Crystal record: MgSc2SnSi (Pmc21)

This crystal was modelled from MgSc2Ge2 (P4/mbm; itself a constructed crystal) by replacing Ge by Sn, then replacing 50% of the Sn by Si in an ordered pattern.

How was it computed?
We optimised the atoms and lattice with plane-wave r2SCAN in VASP, keeping the symmetry. For comparison we relaxed it with PBEsol (GPAW).

Computing times, on virtual CPUs of a shared Intel Xeon server
Method | k-points | One run
r2SCAN (VASP) | 5×5×8 | not given
PBEsol (GPAW) | 5×5×8 | 3.1 min on 8 CPUs
SCAN+rVV10 (VASP) | 5×5×8 | not given
LAK (VASP) | 5×5×8 | not given
HSE06 (VASP) | 6×6×8 | not given
One run is the wall time to compute the 10-atom cell from scratch, at fixed geometry with those k-points, plus any analysis of its bands, orbitals and charges, which differs between methods. HSE06 (VASP) takes its exact exchange from every second k-point along each axis.

Optical values are for the mean permittivity over polarisations, from direct transitions, broadened by 0.1 eV or more, and lack excitons, local fields and phonons. They have a k-mesh of their own (8×8×12), which can leave them a few per cent off. Free electrons have Gaussian fillings of 0.2 eV here, and an assumed damping of 0.1 eV. In tests on known metals, the reflectance of orange or red light was typically 5 points off, but up to 30 in coloured ones such as copper and gold. In tests on known crystals, the index and extinction at 193 nm were typically 0.1 off, and at times 0.6.

Where are the atoms?
{"space_group": "Pmc21 (No. 26)", "abc_angstrom": [4.075, 7.177, 7.17], "angles": [90, 90, 90], "sites": [["Mg", "2b", 0.5, 0.2381, 0.4956], ["Sc", "2a", 0, 0.0633, 0.8232], ["Sc", "2a", 0, 0.4072, 0.18], ["Si", "2b", 0.5, 0.1189, 0.1291], ["Sn", "2b", 0.5, 0.626, 0.3721]]}

What does the calculation predict?
Formation energy (eV/atom): r2SCAN gives −0.606, PBEsol gives −0.613
Volume per atom (Å³): r2SCAN gives 20.97, PBEsol gives 20.37
Reflectance at 589 nm (%): r2SCAN gives 50.7, PBEsol gives 50.9
Refractive index at 589 nm: r2SCAN gives 3.12, PBEsol gives 2.99
Extinction coefficient at 193 nm: r2SCAN gives 2.43, PBEsol gives 2.50

It has no band gap in r2SCAN, and the states at the Fermi level are mainly Sc d. It has none in HSE06 either.

What is known of its stability?
At 0 K, the machine-learned potential PET-OMat-S finds no imaginary vibration in a supercell of 20 atoms. Its r2SCAN energy of mixing from MgSc2Sn2 and MgSc2Si2 in the P4/mbm structure is +36 meV/atom.